Relaxed surfaces of PbGe7Be8P16 (P-4)

Miller indices refer to the conventional cell with roughly a = 7.4 Å, c = 10.5 Å. A slab's termination, or an adsorbate's site, needn't be the most stable one. Unless it was free, the lattice is the bulk crystal's, which may come from another functional.

A (100) slab (16 Be, 14 Ge, 32 P and 2 Pb atoms), relaxed in r2SCAN with the first 31 atoms held:
64
Lattice="7.3851 0 0 0 10.4965 0 0 0 27.5373" pbc="T T F"
P 3.787 6.519 10.88
Be 1.87 2.663 10.973
Ge 5.527 2.656 10.964
Ge 1.876 7.841 10.982
Be 5.518 7.833 10.97
P 3.607 1.313 11.082
P 7.301 6.561 11.085
P 5.303 9.063 12.738
Pb 0 0 12.84
P 1.755 3.935 12.755
Be 0 5.248 12.84
Ge 3.693 5.24 12.84
Be 3.693 10.486 12.84
P 5.63 3.935 12.924
P 2.082 9.063 12.942
P 3.778 1.313 14.598
P 0.084 6.561 14.595
Ge 1.858 2.656 14.716
Be 5.516 2.663 14.707
Be 1.867 7.833 14.709
Ge 5.509 7.841 14.698
P 3.598 6.519 14.8
P 7.283 1.434 14.922
P 5.425 3.977 16.438
P 1.758 9.184 16.447
Be 0 0.011 16.532
Ge 3.693 0 16.532
Be 3.693 5.248 16.532
Ge 0 5.257 16.532
P 1.96 3.977 16.627
P 5.627 9.184 16.618
P 7.302 1.218 7.098
P 3.764 1.248 7.184
P 0.062 6.516 7.19
P 3.594 6.491 7.16
Ge 1.768 2.286 7.697
Be 5.584 2.319 7.709
Ge 5.456 7.547 7.726
Be 1.871 7.587 7.74
Be 0.02 0.07 9.029
P 5.437 3.971 9.034
Ge 3.696 0.003 9.143
Ge 0.005 5.251 9.137
Be 3.725 5.3 9.053
P 1.748 9.217 9.084
P 1.979 4.008 9.2
P 5.658 9.251 9.244
P 0.097 1.43 10.727
P 0.128 1.44 18.215
P 3.803 6.595 18.257
Ge 5.539 2.638 18.356
Be 1.891 2.689 18.412
Ge 1.859 7.864 18.394
Be 5.533 7.91 18.435
P 3.606 1.305 18.471
P 7.284 6.589 18.452
Be 0.033 4.941 19.778
Ge 3.61 4.909 19.797
Be 3.71 10.122 19.808
Pb 7.266 10.174 20.052
P 1.754 3.828 20.344
P 5.604 3.874 20.323
P 5.223 8.846 20.438
P 2.074 8.932 20.44

A (100) slab (16 Be, 14 Ge, 32 P and 2 Pb atoms), relaxed in r2SCAN with the first 30 atoms held:
64
Lattice="7.3851 0 0 0 10.4965 0 0 0 27.6741" pbc="T T F"
Pb 0 0 10.997
Be 0 5.248 10.997
Ge 3.693 5.24 10.997
Be 3.693 10.486 10.997
P 5.63 3.935 11.082
P 2.082 9.063 11.099
P 3.778 1.313 12.755
P 0.084 6.561 12.752
Ge 1.858 2.656 12.873
Be 5.516 2.663 12.864
Be 1.867 7.833 12.867
Ge 5.509 7.841 12.855
P 3.598 6.519 12.957
P 7.283 1.434 13.079
P 5.425 3.977 14.595
P 1.758 9.184 14.604
Be 0 0.011 14.69
Ge 3.693 0 14.69
Be 3.693 5.248 14.69
Ge 0 5.257 14.69
P 1.96 3.977 14.784
P 5.627 9.184 14.775
P 0.102 1.434 16.3
P 3.787 6.519 16.422
Be 1.87 2.663 16.515
Ge 5.527 2.656 16.507
Ge 1.876 7.841 16.524
Be 5.518 7.833 16.513
P 3.607 1.313 16.624
P 7.301 6.561 16.627
P 1.935 3.86 7.098
P 5.47 3.905 7.129
P 1.788 9.118 7.219
P 5.635 9.058 7.203
Ge 0.082 4.925 7.692
Be 3.658 4.937 7.676
Ge 3.782 10.147 7.739
Be 7.354 10.197 7.704
P 0.109 1.444 8.864
Be 1.839 2.718 9.038
P 3.791 6.517 9.046
Ge 5.535 2.664 9.094
Ge 1.875 7.823 9.141
Be 5.491 7.856 9.079
P 3.585 1.381 9.222
P 7.278 6.602 9.244
P 1.756 3.93 10.895
P 5.305 9.056 10.885
P 1.721 3.977 18.279
P 5.292 9.103 18.306
Be 3.679 0.035 18.439
P 5.643 3.95 18.435
Ge 3.687 5.209 18.366
Be 7.362 5.293 18.421
Pb 0.007 0.037 18.49
P 2.098 9.072 18.499
Ge 5.583 7.433 19.842
Be 1.863 7.451 19.828
Ge 1.921 2.355 19.901
Be 5.518 2.392 19.872
P 3.791 1.217 20.337
P 3.634 6.337 20.395
P 0.093 6.405 20.37
P 7.325 1.486 20.665

A (101) slab (16 Be, 14 Ge, 32 P and 2 Pb atoms), relaxed in r2SCAN with the first 32 atoms held:
64
Lattice="7.3851 0 0 0 12.8342 0 0 0 24.3564" pbc="T T F"
P 5.303 3.221 10.193
P 0.102 6.706 10.224
P 0.084 0.107 10.272
P 5.425 9.767 10.292
P 2.082 3.104 10.36
P 3.607 6.421 10.419
P 1.96 9.658 10.447
P 3.598 12.789 10.416
Be 1.867 1.081 11.098
Ge 5.509 1.094 11.093
Pb 0 4.335 11.101
Be 3.693 4.326 11.095
Be 1.87 7.588 11.107
Ge 5.527 7.586 11.095
Ge 0 10.759 11.106
Be 3.693 10.752 11.101
P 3.787 10.795 13.25
P 1.758 1.186 13.296
P 3.778 4.397 13.295
P 1.755 7.602 13.297
P 5.627 1.087 13.436
P 5.63 7.505 13.435
P 7.301 10.711 13.441
P 7.283 4.31 13.629
Be 0 2.219 14.128
Ge 3.693 2.21 14.121
Be 0 8.627 14.121
Ge 3.693 8.62 14.116
Ge 1.876 11.817 14.093
Be 5.518 11.817 14.08
Ge 1.858 5.428 14.163
Be 5.516 5.439 14.161
P 3.846 1.505 7.089
P 1.918 4.656 7.054
P 3.66 7.909 7.061
P 1.842 11.116 7.096
P 5.624 4.622 7.342
Be 0.078 5.556 7.485
Be 5.465 8.67 7.775
Be 0.081 11.928 7.885
Ge 3.743 5.805 8.034
Ge 1.99 2.554 8.082
Be 5.453 2.598 8.129
Ge 3.645 12.262 8.13
P 7.313 1.178 8.17
P 7.373 7.587 8.153
Ge 1.938 9.057 8.159
P 5.591 10.74 8.192
P 0.031 2.387 16.291
P 5.56 5.485 16.328
P 0.12 8.603 16.342
P 5.579 11.985 16.306
P 1.99 11.79 16.419
P 3.691 2.219 16.458
P 1.929 5.456 16.501
P 3.655 8.569 16.479
Be 3.734 0.091 16.568
Be 1.862 3.325 16.622
Be 1.885 9.732 16.619
Be 3.779 6.45 16.676
Ge 5.608 9.791 16.732
Ge 5.588 3.377 17.472
Ge 7.366 6.481 17.554
Pb 0.12 0.253 17.86

A (102) slab (24 Be, 21 Ge, 48 P and 3 Pb atoms), relaxed in r2SCAN with the first 32 atoms held:
96
Lattice="7.3851 0 0 0 18.12 0 0 0 26.3245" pbc="T T F"
Be 0 3.077 11.549
Ge 3.693 3.07 11.54
P 3.778 5.408 11.49
Ge 0 12.135 11.547
Be 3.693 12.13 11.54
P 0.084 14.47 11.488
P 3.598 14.279 11.572
P 7.283 5.214 11.776
P 5.303 17.433 12.451
P 1.755 8.429 12.56
Be 1.867 15.114 12.591
Ge 5.509 15.127 12.591
P 2.082 17.267 12.569
Ge 1.858 6.09 12.652
Be 5.516 6.101 12.653
P 5.63 8.291 12.657
P 0.102 2.588 13.642
P 3.787 11.454 13.58
Pb 0 0.061 13.679
Be 3.693 0.054 13.67
P 3.607 2.254 13.73
Be 0 9.121 13.679
Ge 3.693 9.116 13.672
P 7.301 11.312 13.733
P 5.425 5.451 14.727
Ge 1.876 12.137 14.716
Be 5.518 12.142 14.703
P 1.758 14.48 14.698
Be 1.87 3.125 14.768
Ge 5.527 3.128 14.757
P 1.96 5.297 14.837
P 5.627 14.34 14.797
P 3.586 1.955 6.895
P 7.31 11.58 7.022
P 0.044 2.407 7.083
P 3.675 11.606 7.134
Ge 0.779 0.325 7.529
Be 3.077 0.14 7.57
Ge 4.513 9.616 7.644
Be 6.83 9.753 7.776
P 4.672 5.036 7.948
Ge 5.356 2.689 8.139
Be 1.994 2.722 8.166
Be 5.563 12.096 8.234
P 1.743 14.472 8.193
P 2.656 4.794 8.346
Ge 1.73 12.145 8.31
P 5.661 14.132 8.783
Pb 7.365 5.86 9.078
P 3.78 17.396 9.323
P 3.589 8.404 9.444
P 0.093 8.54 9.359
Ge 3.615 15.066 9.355
Be 0.056 15.183 9.361
P 7.265 17.38 9.429
Be 3.71 6.263 9.549
Be 5.508 0.064 10.418
P 1.769 2.375 10.409
Ge 1.862 0.01 10.464
P 5.608 2.263 10.479
Ge 5.559 9.12 10.521
Be 1.835 9.186 10.495
P 1.931 11.341 10.523
P 5.443 11.479 10.453
Ge 0 6.146 15.73
P 0.107 8.465 15.675
Ge 3.693 15.206 15.732
P 3.794 17.527 15.692
Be 3.695 6.148 15.844
P 3.623 8.297 15.905
Be 0.01 15.166 15.868
P 7.316 17.319 16.126
Be 1.814 9.143 16.818
P 5.584 11.446 16.8
Be 5.462 0.089 16.918
P 5.561 2.29 16.946
P 1.913 2.411 16.852
Ge 5.612 9.134 16.866
P 1.949 11.307 16.901
Ge 1.953 0.078 16.966
Be 0.049 3.124 17.434
Be 3.763 12.196 17.386
P 7.318 5.195 17.933
P 3.639 14.282 17.937
P 3.814 5.482 17.964
P 0.122 14.633 18.03
Ge 3.722 3.016 18.384
Ge 1.8 6.432 18.489
Be 5.67 6.4 18.512
Be 1.999 15.512 18.543
Ge 5.485 15.576 18.512
Pb 0.034 11.961 18.7
P 6.246 8.362 19.027
P 1.095 8.503 18.952
P 2.558 17.455 19.121
P 4.776 17.626 19.05

A (112) slab (24 Be, 21 Ge, 48 P and 3 Pb atoms), relaxed in r2SCAN with the first 32 atoms held:
96
Lattice="10.4441 0 0 0 14.8073 0 0 0 24.0162" pbc="T T F"
P 3.822 11.271 10.912
P 9.286 7.467 11.129
Ge 2.582 9.324 11.136
P 9.137 11.275 11.079
P 3.794 0.083 11.169
Be 2.642 1.961 11.196
Be 7.802 1.963 11.193
Ge 2.611 5.642 11.173
Ge 7.833 5.63 11.161
P 4.041 7.491 11.165
Ge 7.862 9.307 11.153
Be 2.611 13.032 11.159
Be 7.833 13.047 11.175
P 8.9 0.103 11.32
P 3.93 3.71 11.3
P 9.143 3.697 11.254
P 1.301 2.03 12.929
P 6.514 2.076 12.943
Ge 5.234 0.136 13.019
Be 0 3.794 13.018
Be 5.222 3.794 13.018
P 1.181 5.643 13.022
P 6.38 5.607 12.999
Be 5.22 7.446 13.013
Be 0.002 7.491 12.968
Ge 0 11.198 13.018
Pb 5.222 11.198 13.018
P 1.428 13.051 13.017
P 6.767 13.202 13.037
Ge 10.432 0.094 13.061
P 6.622 9.092 13.101
P 1.307 9.26 13.104
P 8.946 0.141 7.002
P 4.017 0.127 7.315
P 3.993 3.81 7.336
P 9.124 3.767 7.346
P 4.082 7.364 7.348
P 9.26 7.359 7.33
P 4.129 11.113 7.251
P 9.285 11.159 7.332
Be 3.004 2.015 7.816
Be 8.055 1.978 7.789
Ge 8.056 13.033 7.824
Be 2.967 5.599 7.87
Be 8.147 5.589 7.867
Ge 2.974 9.195 7.862
Ge 8.185 9.205 7.883
Ge 2.98 12.969 7.88
Pb 10.402 0.18 9.21
Ge 10.396 3.851 9.231
P 6.508 5.732 9.234
P 1.307 5.756 9.21
Be 10.426 7.458 9.244
Be 5.226 11.167 9.248
Ge 5.227 0.123 9.326
P 1.555 2.148 9.311
Ge 5.177 3.8 9.277
Be 5.204 7.478 9.291
P 1.144 9.282 9.28
P 6.379 9.323 9.323
Be 10.435 11.11 9.296
P 6.638 1.961 9.351
P 1.309 12.8 9.393
P 6.465 12.943 9.452
P 9.143 3.651 14.774
Ge 7.852 5.542 14.827
P 3.811 7.653 14.776
Ge 7.708 1.867 14.943
P 3.961 3.841 14.874
Ge 2.535 5.693 14.872
Be 7.773 9.553 14.873
P 9.058 11.255 14.896
Be 7.855 13.08 14.933
P 3.873 0.037 14.954
P 9.13 0.016 15.02
Ge 2.526 1.984 14.958
P 9.599 7.103 14.994
Be 2.497 9.393 14.964
Be 2.534 13.127 14.955
P 3.619 11.23 15.072
Be 0.161 3.771 16.224
Ge 5.55 7.496 16.214
Be 5.497 0.149 16.328
Be 5.504 3.769 16.301
P 0.62 5.89 16.275
Ge 5.518 11.367 16.327
Be 0.301 0.318 16.36
Ge 0.434 11.49 16.392
P 6.47 1.964 16.843
P 6.606 5.579 16.832
P 6.709 9.389 16.77
P 6.649 13.193 16.811
P 1.294 2.121 16.87
P 1.489 9.593 16.911
P 1.419 13.401 16.869
Pb 9.861 8.032 17.601

A (103) slab (32 Be, 28 Ge, 64 P and 4 Pb atoms), relaxed in r2SCAN with the first 53 atoms held:
128
Lattice="7.3851 0 0 0 24.5159 0 0 0 26.1382" pbc="T T F"
P 0.102 0.315 10.822
P 5.63 6.103 10.848
P 1.755 6.255 10.775
P 3.598 12.188 10.824
P 0.084 12.391 10.774
P 5.627 18.36 10.848
P 1.758 18.514 10.775
P 3.607 24.487 10.851
Be 1.87 0.648 12.024
Ge 5.527 0.652 12.014
Be 0 6.741 11.998
Ge 3.693 6.737 11.991
Be 1.867 12.832 11.973
Ge 5.509 12.846 11.975
Be 0 19.004 12.008
Ge 3.693 18.999 11.998
P 5.303 15.141 12.24
P 3.787 9.056 12.308
P 2.082 14.956 12.327
P 5.425 2.945 12.39
P 7.301 8.89 12.433
P 3.778 21.309 12.356
P 1.96 2.774 12.471
P 7.283 21.068 12.604
Ge 1.876 9.53 13.545
Be 5.518 9.537 13.534
Ge 0 3.408 13.587
Be 3.693 3.404 13.579
Pb 0 15.662 13.579
Be 3.693 15.657 13.569
Ge 1.858 21.778 13.62
Be 5.516 21.789 13.623
P 0.084 5.717 13.936
P 1.758 11.84 13.937
P 1.755 24.097 13.937
P 3.598 5.514 13.986
P 5.627 11.686 14.01
P 3.607 17.813 14.013
P 0.102 18.157 13.983
P 5.63 23.945 14.01
Be 1.867 6.158 15.135
Ge 5.509 6.172 15.137
Be 0 0.067 15.16
Ge 3.693 0.064 15.152
Be 0 12.33 15.17
Ge 3.693 12.325 15.16
Be 1.87 18.49 15.186
Ge 5.527 18.494 15.176
P 5.303 8.467 15.401
P 3.787 2.382 15.47
P 2.082 8.282 15.489
P 3.778 14.635 15.518
P 5.425 20.787 15.552
Pb 0.889 4.708 7.083
P 3.588 18.979 7.441
P 5.672 0.681 7.537
P 3.618 6.834 7.502
P 0.041 7.113 7.47
P 1.81 13.039 7.521
P 5.64 12.954 7.5
P 0.026 19.134 7.512
P 1.785 0.77 7.589
Ge 0.819 17.055 7.639
Ge 1.037 23.177 7.615
Ge 1.002 10.97 7.685
Be 3.129 17.017 7.689
Be 6.069 23.194 7.717
Be 6.08 10.982 7.791
Be 3.73 4.914 8.015
Ge 3.775 1.034 8.747
Ge 3.763 13.319 8.741
Ge 5.436 19.402 8.708
Be 1.895 19.496 8.711
Be 7.349 1.241 8.812
Be 1.824 7.32 8.757
Ge 5.542 7.254 8.756
Be 7.354 13.426 8.76
P 5.275 21.747 9.043
P 2.085 21.661 9.066
P 5.434 9.574 9.243
P 3.797 15.665 9.155
P 3.784 3.35 9.335
P 7.292 3.371 9.25
P 1.937 9.484 9.254
P 7.303 15.595 9.252
Be 5.585 3.967 10.447
Ge 0.003 10.063 10.444
Be 3.675 10.092 10.383
Ge 1.88 16.189 10.397
Be 5.531 16.231 10.35
Be 3.672 22.346 10.36
Pb 7.369 22.315 10.406
Ge 1.789 3.935 10.454
P 7.315 2.2 15.673
P 1.946 20.618 15.74
P 7.323 14.395 15.875
Be 5.456 2.732 16.724
Be 3.751 8.873 16.726
Ge 1.923 2.812 16.801
Be 5.444 14.988 16.815
Be 3.773 21.159 16.815
Pb 7.352 8.874 16.898
Ge 1.953 15.064 16.904
Ge 7.306 21.208 16.85
P 5.567 4.844 17.127
P 1.676 5.194 17.168
P 3.607 11.018 17.173
P 5.638 17.123 17.155
P 1.778 17.462 17.201
P 3.598 23.276 17.171
P 0.078 23.602 17.196
P 0.101 11.487 17.264
Ge 3.719 5.928 17.93
Be 7.271 18.201 17.941
Be 1.965 24.357 17.937
Be 7.16 5.879 18.013
Be 2.009 12.146 17.996
Ge 5.418 12.172 18
Ge 3.822 18.242 17.972
Ge 5.422 24.396 17.959
P 4.765 1.866 18.748
P 2.524 1.697 18.793
P 4.34 7.886 18.784
P 4.777 14.138 18.84
P 6.72 20.049 18.822
P 4.479 20.218 18.792
P 2.552 13.974 18.901
P 6.528 7.618 19.055

A (201) slab (24 Be, 21 Ge, 48 P and 3 Pb atoms), relaxed in r2SCAN with the first 38 atoms held:
96
Lattice="7.3851 0 0 0 22.2541 0 0 0 24.5235" pbc="T T F"
Be 1.867 4.318 10.347
Ge 5.509 4.329 10.339
Ge 1.876 15.464 10.316
Be 5.518 15.461 10.303
P 5.425 0.107 10.698
P 1.755 11.191 10.693
P 1.96 0.044 10.876
P 5.63 11.135 10.853
Ge 0 1.283 11.212
Be 3.693 1.275 11.209
Be 0 12.402 11.209
Ge 3.693 12.394 11.206
P 0.102 19.396 11.462
P 3.778 8.106 11.561
P 3.607 19.175 11.727
P 7.283 8.113 11.907
Ge 1.858 9.334 12.118
Be 5.516 9.343 12.112
Be 1.87 20.485 12.073
Ge 5.527 20.48 12.062
P 1.758 5.016 12.434
P 5.303 16.034 12.378
P 5.627 4.959 12.596
P 2.082 15.966 12.571
Be 3.693 17.342 12.947
Be 0 6.236 12.954
Ge 3.693 6.226 12.95
Pb 0 17.353 12.95
P 3.787 1.899 13.265
P 0.084 13.058 13.3
P 7.301 1.871 13.472
P 3.598 12.951 13.479
Ge 1.876 3.112 13.799
Be 5.518 3.108 13.786
Be 1.867 14.22 13.83
Ge 5.509 14.231 13.822
P 5.425 10.009 14.181
P 1.755 21.093 14.177
P 1.915 12.391 7.124
P 1.777 1.135 7.241
P 5.656 1.099 7.226
P 5.441 12.381 7.17
P 0.008 9.411 7.815
Ge 0.046 13.149 8.023
Be 3.651 13.192 8.017
P 3.804 20.343 8.032
Ge 3.775 1.917 8.068
Be 7.371 1.993 8.087
Be 1.714 10.611 8.433
P 3.472 9.369 8.58
Ge 5.508 10.494 8.556
Ge 1.917 21.519 8.643
Be 5.49 21.6 8.635
P 7.287 20.374 8.714
P 5.183 6.02 8.799
P 2.176 5.878 8.904
P 1.846 17.26 8.882
Pb 0.067 7.342 9.327
P 5.659 17.292 9.307
Be 0.08 18.382 9.325
Ge 3.727 18.519 9.443
Be 3.618 7.422 9.502
P 0.096 3.175 9.846
P 3.789 14.255 9.825
P 7.299 14.239 10.041
P 3.593 3.054 10.054
P 5.677 21.056 14.314
P 1.987 9.966 14.366
Ge 3.702 0.013 14.655
Be 0.028 0.075 14.731
Ge 0.009 11.179 14.699
Be 3.703 11.218 14.795
Be 1.853 8.015 15.141
P 3.775 17.976 15.096
P 0.104 6.852 15.165
Be 5.549 19.131 15.207
P 3.649 6.812 15.282
Ge 5.608 8.067 15.345
P 7.374 18.089 15.538
Ge 1.973 19.337 15.695
P 5.569 3.745 15.942
P 1.897 15.017 15.941
Be 3.768 4.744 15.963
Be 0.052 16.021 16.033
P 2.02 3.636 16.073
P 5.619 14.932 16.053
Be 1.913 1.632 16.74
Ge 5.627 1.619 16.748
Ge 1.948 12.897 16.743
Be 5.557 12.932 16.754
Ge 3.78 16.271 16.791
P 3.677 0.399 16.941
P 0.135 0.463 16.942
P 7.348 11.723 16.948
P 3.823 11.713 16.961
Pb 0.097 5.085 17.233

A (201) slab (24 Be, 21 Ge, 48 P and 3 Pb atoms), relaxed in r2SCAN with the first 38 atoms held:
96
Lattice="7.3851 0 0 0 22.2541 0 0 0 24.5235" pbc="T T F"
Be 1.867 4.318 10.347
Ge 5.509 4.329 10.339
Ge 1.876 15.464 10.316
Be 5.518 15.461 10.303
P 5.425 0.107 10.698
P 1.755 11.191 10.693
P 1.96 0.044 10.876
P 5.63 11.135 10.853
Ge 0 1.283 11.212
Be 3.693 1.275 11.209
Be 0 12.402 11.209
Ge 3.693 12.394 11.206
P 0.102 19.396 11.462
P 3.778 8.106 11.561
P 3.607 19.175 11.727
P 7.283 8.113 11.907
Ge 1.858 9.334 12.118
Be 5.516 9.343 12.112
Be 1.87 20.485 12.073
Ge 5.527 20.48 12.062
P 1.758 5.016 12.434
P 5.303 16.034 12.378
P 5.627 4.959 12.596
P 2.082 15.966 12.571
Be 3.693 17.342 12.947
Be 0 6.236 12.954
Ge 3.693 6.226 12.95
Pb 0 17.353 12.95
P 3.787 1.899 13.265
P 0.084 13.058 13.3
P 7.301 1.871 13.472
P 3.598 12.951 13.479
Ge 1.876 3.112 13.799
Be 5.518 3.108 13.786
Be 1.867 14.22 13.83
Ge 5.509 14.231 13.822
P 5.425 10.009 14.181
P 1.755 21.093 14.177
P 1.935 12.379 7.13
P 1.776 1.144 7.235
P 5.657 1.11 7.216
P 5.457 12.399 7.162
P 0.057 9.434 7.819
Ge 0.065 13.154 8.019
Be 3.665 13.196 8.015
P 3.797 20.346 8.028
Ge 3.775 1.923 8.061
Be 7.371 1.997 8.087
P 3.533 9.356 8.535
Ge 5.541 10.506 8.538
Be 1.766 10.608 8.483
Ge 1.911 21.527 8.634
Be 5.484 21.611 8.616
P 7.278 20.394 8.686
P 5.244 6.018 8.79
P 1.836 17.27 8.888
P 2.159 5.978 9.076
Pb 0.024 7.375 9.325
P 5.655 17.305 9.312
Be 0.073 18.408 9.344
Ge 3.715 18.529 9.448
Be 3.698 7.426 9.465
P 0.094 3.171 9.848
P 3.791 14.257 9.825
P 3.594 3.057 10.047
P 7.3 14.242 10.036
P 5.679 21.054 14.315
P 1.989 9.965 14.364
Ge 3.707 0.016 14.661
Be 0.024 0.078 14.74
Ge 0.005 11.175 14.693
Be 3.711 11.217 14.783
P 0.085 6.877 15.125
Be 1.852 8.006 15.135
P 3.797 17.95 15.108
Be 5.556 19.136 15.215
P 3.659 6.828 15.261
Ge 5.603 8.124 15.48
P 7.37 18.073 15.566
Ge 1.971 19.285 15.595
P 5.566 3.762 15.939
Be 3.76 4.767 15.95
P 1.902 15.003 15.942
Be 0.059 15.999 16.048
P 2.016 3.646 16.066
P 5.619 14.925 16.055
Be 1.907 1.647 16.737
Ge 5.623 1.64 16.744
Ge 1.952 12.88 16.744
Be 5.562 12.922 16.753
Ge 3.776 16.251 16.829
P 3.673 0.412 16.941
P 0.13 0.475 16.94
P 7.351 11.713 16.947
P 3.829 11.701 16.958
Pb 0.103 5.132 17.198
